Relaxed structures from a DFT study of Sb on Si's site at the 30° Shockley partial in Si (Fd-3m)

They can include metastable forms and reference structures, such as a clean host or a free molecule. Learned potentials proposed many of the starting structures, and made any amorphous part.

The defect in the dipole's cell (SbSi575), relaxed in r2SCAN:
576
Lattice="20.5541 -18.8822 0.9265 19.5229 18.8822 -0.7957 0 0 15.3992" pbc="T T T"
Si 11.991 9.024 -0.319
Si 27.565 9.827 -0.264
Si 16.499 5.885 -0.154
Si 25.379 6.671 -0.177
Si 25.361 9.02 -0.185
Si 14.233 9.801 -0.206
Si 14.262 12.167 -0.186
Si 16.55 3.53 -0.086
Si 23.223 3.531 -0.073
Si 23.17 5.882 -0.127
Si 18.724 6.665 -0.126
Si 18.707 9.021 -0.141
Si 20.93 9.804 -0.136
Si 20.941 12.161 -0.108
Si 16.503 12.944 -0.119
Si 23.159 12.948 -0.133
Si 23.196 15.304 -0.067
Si 21.016 2.74 -0.048
Si 16.568 15.303 -0.046
Si 18.807 16.105 -0.02
Si 12.381 -0.411 0.143
Si 18.914 -0.398 0.083
Si 14.553 0.389 0.071
Si 21.118 0.387 0.062
Si 12.424 -2.778 0.269
Si 25.758 -2.745 0.253
Si 28.073 -6.679 0.403
Si 10.288 -6.033 0.437
Si 10.286 -3.725 0.438
Si 30.279 -3.488 0.433
Si 30.309 -5.873 0.504
Si 8.048 -6.724 0.556
Si 5.879 -2.773 0.671
Si 32.581 -2.926 0.793
Si 5.955 -0.393 0.849
Si 3.791 0.409 0.94
Si 39.558 -0.409 1.066
Si 37.37 0.407 1.118
Sb 32.792 -0.377 1.24
Si 4.067 2.764 1.163
Si 6.335 3.528 1.244
Si 6.378 5.892 1.321
Si 33.116 3.6 1.435
Si 33.136 5.947 1.479
Si 8.627 6.643 1.519
Si 28.696 6.722 1.61
Si 28.687 9.06 1.632
Si 10.875 9.829 1.581
Si 9.188 -0.624 1.718
Si 10.951 2.693 1.68
Si 30.887 2.927 1.662
Si 13.136 5.876 1.679
Si 26.501 5.899 1.737
Si 15.358 9.025 1.733
Si 24.253 9.799 1.749
Si 13.175 3.514 1.762
Si 26.542 3.546 1.789
Si 19.841 5.879 1.808
Si 15.367 6.664 1.756
Si 22.058 6.663 1.799
Si 22.037 9.015 1.785
Si 17.59 9.804 1.781
Si 24.255 12.147 1.774
Si 17.61 12.164 1.81
Si 19.839 12.95 1.826
Si 28.771 -0.395 1.947
Si 24.473 0.392 1.94
Si 17.678 2.742 1.861
Si 24.345 2.745 1.851
Si 19.895 3.525 1.866
Si 19.891 15.307 1.898
Si 22.116 16.106 1.882
Si 15.598 -0.4 2.043
Si 22.269 -0.401 1.978
Si 11.248 0.367 2.04
Si 17.803 0.391 2.005
Si 17.969 -16.106 2.094
Si 20.197 -15.316 2.077
Si 20.179 -3.535 2.116
Si 15.728 -2.753 2.131
Si 22.397 -2.753 2.121
Si 20.243 -12.958 2.151
Si 15.825 -12.154 2.204
Si 22.474 -12.177 2.168
Si 15.822 -9.805 2.231
Si 22.488 -9.817 2.199
Si 18.04 -9.024 2.194
Si 24.721 -9.041 2.247
Si 18.017 -6.671 2.182
Si 24.707 -6.679 2.225
Si 13.572 -5.904 2.245
Si 20.235 -5.889 2.173
Si 13.529 -3.551 2.195
Si 26.896 -3.531 2.221
Si 11.387 -9.062 2.349
Si 26.939 -5.894 2.303
Si 9.171 -2.883 2.329
Si 29.125 -2.715 2.309
Si 29.198 -9.858 2.403
Si 11.376 -6.724 2.373
Si 30.734 0.712 2.373
Si 31.445 -6.672 2.467
Si 6.942 -5.956 2.5
Si 6.963 -3.617 2.546
Si 33.702 -5.936 2.665
Si 7.258 0.365 2.698
Si 33.754 -3.574 2.751
Si 36.016 -2.783 2.81
Si 2.722 -0.408 2.858
Si 0.532 0.4 2.91
Si 36.317 -0.429 3.041
Si 7.48 2.705 3.152
Si 34.198 0.448 3.266
Si 34.211 2.818 3.333
Si 32.027 6.72 3.425
Si 9.75 3.431 3.537
Si 9.753 5.821 3.478
Si 11.992 9.023 3.534
Si 29.776 3.742 3.567
Si 29.781 6.047 3.553
Si 11.989 6.644 3.579
Si 14.232 9.802 3.649
Si 27.58 9.813 3.585
Si 14.318 2.734 3.728
Si 27.643 2.772 3.718
Si 16.494 5.881 3.697
Si 23.18 5.882 3.721
Si 18.72 6.663 3.725
Si 25.39 6.675 3.671
Si 18.707 9.02 3.708
Si 25.367 9.025 3.663
Si 20.93 9.805 3.713
Si 14.258 12.168 3.678
Si 20.947 12.162 3.74
Si 16.497 12.948 3.737
Si 23.169 12.949 3.714
Si 21.024 2.741 3.8
Si 16.543 3.524 3.766
Si 23.231 3.529 3.775
Si 16.55 15.309 3.816
Si 23.217 15.307 3.778
Si 18.791 16.104 3.836
Si 18.955 -0.396 3.921
Si 25.504 -0.401 3.919
Si 21.159 0.389 3.9
Si 27.671 0.402 3.858
Si 21.28 -16.114 3.995
Si 16.902 -15.294 4.047
Si 23.522 -15.321 4.021
Si 19.058 -2.749 4.03
Si 12.229 -0.429 4.049
Si 14.442 0.386 3.951
Si 23.578 -12.961 4.097
Si 16.925 -12.941 4.114
Si 19.145 -12.164 4.086
Si 19.149 -9.809 4.116
Si 21.373 -9.03 4.121
Si 21.351 -6.675 4.107
Si 16.905 -5.89 4.108
Si 23.577 -5.898 4.135
Si 16.851 -3.538 4.055
Si 23.523 -3.543 4.068
Si 12.418 -2.774 4.125
Si 25.743 -2.747 4.111
Si 25.821 -12.188 4.163
Si 12.51 -9.83 4.244
Si 25.844 -9.821 4.185
Si 14.715 -9.025 4.166
Si 14.694 -6.677 4.158
Si 28.085 -9.043 4.301
Si 28.089 -6.664 4.254
Si 10.245 -5.913 4.294
Si 10.227 -3.552 4.301
Si 30.338 -3.46 4.294
Si 8.046 -6.724 4.407
Si 30.328 -5.848 4.353
Si 5.92 -2.792 4.513
Si 6.135 -0.431 4.636
Si 32.621 -2.741 4.655
Si 3.928 0.392 4.744
Si 30.912 0.632 4.789
Si 39.506 -0.411 4.956
Si 37.316 0.398 5.028
Si 4.087 2.756 5.002
Si 32.962 -0.408 5.055
Si 6.349 3.519 5.078
Si 6.387 5.887 5.161
Si 33.128 3.639 5.275
Si 33.139 5.973 5.332
Si 30.927 2.893 5.396
Si 8.633 6.644 5.364
Si 10.875 9.837 5.43
Si 10.924 2.679 5.545
Si 13.127 5.865 5.533
Si 28.689 6.734 5.516
Si 28.685 9.068 5.509
Si 13.159 3.499 5.617
Si 26.534 3.55 5.643
Si 26.496 5.902 5.595
Si 15.361 6.655 5.607
Si 22.06 6.662 5.644
Si 15.357 9.017 5.583
Si 22.037 9.014 5.633
Si 17.59 9.801 5.629
Si 24.252 9.797 5.599
Si 24.251 12.145 5.628
Si 28.959 -0.363 5.712
Si 17.683 2.743 5.707
Si 24.337 2.746 5.71
Si 19.899 3.526 5.713
Si 19.844 5.88 5.655
Si 17.614 12.16 5.656
Si 19.843 12.949 5.673
Si 19.898 15.306 5.74
Si 22.125 16.106 5.721
Si 15.632 -0.401 5.848
Si 17.828 0.392 5.826
Si 24.433 0.393 5.84
Si 20.189 -15.315 5.935
Si 22.24 -0.402 5.859
Si 17.962 -16.112 5.956
Si 20.24 -12.957 6.005
Si 22.47 -12.172 6.022
Si 22.489 -9.813 6.05
Si 18.042 -9.021 6.046
Si 18.016 -6.669 6.037
Si 20.233 -5.889 6.026
Si 13.536 -3.554 6.043
Si 20.176 -3.536 5.969
Si 15.733 -2.754 5.973
Si 22.392 -2.754 5.975
Si 11.094 0.348 5.989
Si 15.83 -12.145 6.053
Si 15.825 -9.798 6.083
Si 24.723 -9.034 6.098
Si 24.715 -6.672 6.075
Si 13.577 -5.906 6.087
Si 26.913 -3.515 6.067
Si 29.149 -2.693 6.141
Si 11.387 -9.064 6.174
Si 11.38 -6.728 6.173
Si 26.949 -5.882 6.15
Si 29.201 -9.856 6.251
Si 31.444 -6.663 6.318
Si 9.145 -2.872 6.307
Si 6.937 -5.959 6.355
Si 6.945 -3.622 6.425
Si 33.69 -5.904 6.515
Si 33.733 -3.535 6.597
Si 35.995 -2.767 6.672
Si 2.785 -0.407 6.655
Si 0.594 0.399 6.72
Si 7.095 0.394 6.65
Si 36.154 -0.402 6.93
Si 9.145 -0.62 6.962
Si 33.947 0.427 7.049
Si 7.451 2.724 7.022
Si 34.162 2.79 7.171
Si 9.746 5.828 7.331
Si 32.026 6.73 7.278
Si 9.735 3.441 7.393
Si 29.839 3.561 7.396
Si 29.826 5.92 7.394
Si 11.985 6.646 7.428
Si 11.992 9.025 7.38
Si 27.564 9.83 7.439
Si 16.5 5.883 7.546
Si 25.379 6.672 7.524
Si 25.361 9.021 7.515
Si 14.232 9.805 7.493
Si 14.26 12.172 7.512
Si 27.831 0.423 7.647
Si 14.331 2.734 7.574
Si 27.652 2.769 7.56
Si 16.551 3.528 7.613
Si 23.222 3.531 7.628
Si 23.169 5.883 7.573
Si 18.725 6.665 7.574
Si 18.708 9.021 7.558
Si 20.931 9.804 7.563
Si 20.942 12.16 7.591
Si 16.502 12.949 7.579
Si 23.161 12.947 7.566
Si 23.196 15.303 7.632
Si 25.623 -0.397 7.737
Si 21.015 2.74 7.652
Si 16.564 15.308 7.651
Si 18.805 16.105 7.678
Si 21.295 -16.114 7.838
Si 12.382 -0.411 7.843
Si 18.913 -0.398 7.783
Si 14.553 0.388 7.77
Si 21.116 0.387 7.764
Si 16.866 -15.313 7.899
Si 23.534 -15.322 7.861
Si 23.585 -12.963 7.94
Si 19.135 -12.17 7.938
Si 16.842 -3.536 7.908
Si 23.531 -3.536 7.916
Si 19.05 -2.75 7.882
Si 16.912 -12.955 7.964
Si 25.827 -12.194 8.007
Si 19.148 -9.813 7.966
Si 25.847 -9.825 8.032
Si 14.708 -9.027 8.018
Si 21.372 -9.031 7.971
Si 14.684 -6.678 8.011
Si 21.356 -6.674 7.956
Si 16.895 -5.889 7.96
Si 23.582 -5.894 7.984
Si 12.425 -2.778 7.968
Si 25.756 -2.746 7.956
Si 12.493 -9.808 8.098
Si 28.085 -9.043 8.149
Si 28.087 -6.663 8.103
Si 10.288 -6.033 8.136
Si 10.286 -3.724 8.137
Si 30.325 -3.449 8.144
Si 30.322 -5.84 8.204
Si 8.048 -6.722 8.257
Si 5.88 -2.773 8.37
Si 32.596 -2.718 8.518
Si 5.958 -0.393 8.547
Si 3.796 0.41 8.637
Si 39.558 -0.41 8.761
Si 37.368 0.398 8.812
Si 4.069 2.764 8.861
Si 6.337 3.53 8.944
Si 32.811 -0.375 8.97
Si 6.379 5.894 9.02
Si 33.112 3.618 9.134
Si 33.134 5.956 9.18
Si 8.628 6.646 9.218
Si 28.695 6.724 9.315
Si 28.686 9.062 9.334
Si 10.876 9.835 9.278
Si 9.189 -0.624 9.418
Si 10.951 2.693 9.379
Si 30.905 2.881 9.358
Si 13.136 5.876 9.378
Si 26.501 5.899 9.438
Si 15.359 9.022 9.429
Si 24.253 9.799 9.449
Si 13.175 3.514 9.461
Si 26.542 3.547 9.491
Si 19.841 5.88 9.508
Si 15.368 6.662 9.454
Si 22.058 6.664 9.499
Si 22.037 9.016 9.485
Si 17.59 9.805 9.479
Si 24.255 12.148 9.474
Si 17.611 12.164 9.506
Si 19.84 12.95 9.524
Si 28.824 -0.379 9.646
Si 24.471 0.392 9.643
Si 17.678 2.742 9.561
Si 24.345 2.745 9.552
Si 19.895 3.526 9.566
Si 19.892 15.306 9.594
Si 22.117 16.105 9.58
Si 15.598 -0.4 9.744
Si 22.268 -0.401 9.679
Si 11.248 0.367 9.739
Si 17.802 0.391 9.706
Si 17.97 -16.114 9.792
Si 20.195 -15.317 9.776
Si 20.178 -3.535 9.815
Si 15.728 -2.753 9.831
Si 22.395 -2.753 9.821
Si 20.243 -12.96 9.85
Si 15.824 -12.152 9.904
Si 22.473 -12.177 9.868
Si 15.824 -9.803 9.931
Si 22.488 -9.818 9.898
Si 18.04 -9.023 9.894
Si 24.721 -9.041 9.946
Si 18.017 -6.67 9.882
Si 24.709 -6.679 9.924
Si 13.572 -5.902 9.945
Si 20.234 -5.889 9.872
Si 13.529 -3.55 9.895
Si 26.899 -3.53 9.92
Si 26.94 -5.892 10.001
Si 9.171 -2.884 10.028
Si 29.122 -2.706 9.998
Si 30.884 0.618 9.957
Si 29.201 -9.854 10.101
Si 11.385 -9.056 10.05
Si 11.375 -6.72 10.073
Si 31.449 -6.665 10.16
Si 6.942 -5.954 10.201
Si 6.962 -3.616 10.246
Si 33.699 -5.913 10.352
Si 33.75 -3.548 10.418
Si 7.259 0.365 10.398
Si 36.016 -2.777 10.508
Si 2.727 -0.408 10.553
Si 0.54 0.4 10.6
Si 36.295 -0.422 10.726
Si 34.134 0.392 10.794
Si 7.48 2.705 10.852
Si 34.204 2.772 11.002
Si 32.024 6.727 11.121
Si 9.75 3.431 11.236
Si 29.788 3.72 11.249
Si 9.753 5.822 11.176
Si 29.786 6.029 11.247
Si 11.992 9.023 11.229
Si 11.989 6.644 11.277
Si 14.233 9.8 11.342
Si 27.579 9.814 11.286
Si 14.317 2.735 11.428
Si 27.649 2.77 11.415
Si 16.494 5.881 11.396
Si 23.179 5.883 11.421
Si 18.719 6.663 11.424
Si 25.389 6.676 11.371
Si 18.706 9.02 11.407
Si 25.367 9.025 11.364
Si 20.93 9.805 11.413
Si 14.259 12.166 11.357
Si 20.946 12.163 11.439
Si 16.498 12.947 11.433
Si 23.168 12.95 11.414
Si 27.692 0.403 11.543
Si 21.023 2.742 11.5
Si 16.543 3.524 11.466
Si 23.23 3.53 11.474
Si 16.555 15.306 11.504
Si 23.217 15.307 11.477
Si 18.795 16.103 11.533
Si 18.954 -0.396 11.621
Si 25.52 -0.4 11.614
Si 21.157 0.389 11.601
Si 21.282 -16.114 11.692
Si 16.888 -15.309 11.739
Si 23.523 -15.32 11.72
Si 19.058 -2.749 11.73
Si 12.228 -0.428 11.749
Si 14.441 0.386 11.651
Si 16.921 -12.953 11.81
Si 23.579 -12.962 11.795
Si 19.141 -12.169 11.784
Si 19.147 -9.812 11.815
Si 21.371 -9.032 11.82
Si 21.351 -6.676 11.806
Si 16.905 -5.89 11.808
Si 23.576 -5.898 11.833
Si 16.85 -3.538 11.755
Si 23.522 -3.542 11.767
Si 12.418 -2.773 11.826
Si 25.741 -2.746 11.806
Si 25.821 -12.188 11.862
Si 12.508 -9.825 11.944
Si 25.844 -9.821 11.884
Si 14.714 -9.024 11.865
Si 14.695 -6.676 11.858
Si 28.085 -9.043 11.999
Si 28.089 -6.664 11.95
Si 10.245 -5.912 11.995
Si 30.329 -5.849 12.046
Si 10.226 -3.551 12.002
Si 30.339 -3.461 11.979
Si 8.046 -6.722 12.108
Si 5.92 -2.792 12.213
Si 32.627 -2.748 12.336
Si 6.135 -0.43 12.336
Si 3.927 0.391 12.443
Si 30.928 0.614 12.415
Si 39.517 -0.412 12.644
Si 32.981 -0.413 12.662
Si 37.332 0.399 12.694
Si 4.086 2.755 12.701
Si 6.349 3.518 12.777
Si 33.129 3.631 12.939
Si 6.387 5.886 12.861
Si 33.139 5.965 13.02
Si 30.935 2.865 13.077
Si 8.633 6.642 13.063
Si 10.874 9.832 13.128
Si 10.923 2.679 13.245
Si 13.126 5.866 13.232
Si 28.692 6.727 13.207
Si 28.687 9.063 13.206
Si 13.159 3.499 13.316
Si 26.535 3.549 13.337
Si 26.497 5.901 13.294
Si 15.361 6.656 13.306
Si 22.059 6.663 13.344
Si 15.356 9.018 13.28
Si 22.036 9.015 13.333
Si 17.589 9.8 13.329
Si 24.251 9.797 13.299
Si 24.25 12.145 13.328
Si 28.983 -0.361 13.394
Si 17.683 2.744 13.407
Si 24.339 2.746 13.408
Si 19.898 3.527 13.413
Si 19.843 5.88 13.355
Si 17.613 12.16 13.354
Si 19.843 12.949 13.372
Si 19.899 15.306 13.439
Si 22.126 16.106 13.421
Si 15.632 -0.401 13.549
Si 17.827 0.392 13.526
Si 24.438 0.393 13.532
Si 17.965 -16.112 13.646
Si 20.191 -15.315 13.631
Si 22.244 -0.402 13.556
Si 20.24 -12.957 13.702
Si 22.47 -12.172 13.72
Si 15.829 -12.148 13.748
Si 22.488 -9.813 13.748
Si 18.041 -9.022 13.745
Si 18.015 -6.67 13.736
Si 20.233 -5.89 13.725
Si 13.536 -3.555 13.743
Si 20.176 -3.536 13.668
Si 15.733 -2.754 13.673
Si 22.392 -2.754 13.674
Si 11.093 0.349 13.689
Si 15.825 -9.8 13.78
Si 24.722 -9.036 13.797
Si 24.713 -6.673 13.773
Si 13.577 -5.907 13.787
Si 26.948 -5.885 13.847
Si 26.909 -3.517 13.762
Si 29.144 -2.696 13.822
Si 29.2 -9.858 13.949
Si 11.387 -9.065 13.875
Si 11.38 -6.728 13.874
Si 31.441 -6.669 14.012
Si 9.145 -2.872 14.007
Si 6.936 -5.958 14.055
Si 6.944 -3.622 14.125
Si 33.696 -5.932 14.203
Si 33.753 -3.568 14.252
Si 36.008 -2.779 14.368
Si 2.782 -0.406 14.356
Si 0.59 0.399 14.418
Si 7.093 0.394 14.351
Si 36.219 -0.418 14.608
Si 34.063 0.479 14.557
Si 9.144 -0.62 14.662
Si 7.45 2.723 14.722
Si 34.174 2.824 14.846
Si 9.746 5.828 15.03
Si 32.029 6.718 14.972
Si 9.734 3.44 15.093
Si 29.838 3.554 15.073
Si 29.827 5.914 15.086
Si 11.985 6.645 15.128
Si 27.835 0.423 15.326
Si 14.331 2.735 15.273
Si 27.651 2.768 15.257
Si 25.625 -0.397 15.429
Si 21.293 -16.115 15.537
Si 16.881 -15.302 15.591
Si 23.533 -15.324 15.561
Si 23.582 -12.965 15.639
Si 19.139 -12.167 15.636
Si 16.842 -3.537 15.607
Si 23.531 -3.536 15.615
Si 19.05 -2.751 15.582
Si 16.917 -12.946 15.661
Si 25.824 -12.198 15.706
Si 19.149 -9.81 15.665
Si 25.842 -9.831 15.731
Si 14.708 -9.03 15.716
Si 21.374 -9.029 15.671
Si 14.684 -6.681 15.71
Si 21.357 -6.673 15.655
Si 16.895 -5.89 15.66
Si 23.583 -5.893 15.683
Si 12.495 -9.816 15.797
Si 28.08 -9.054 15.849
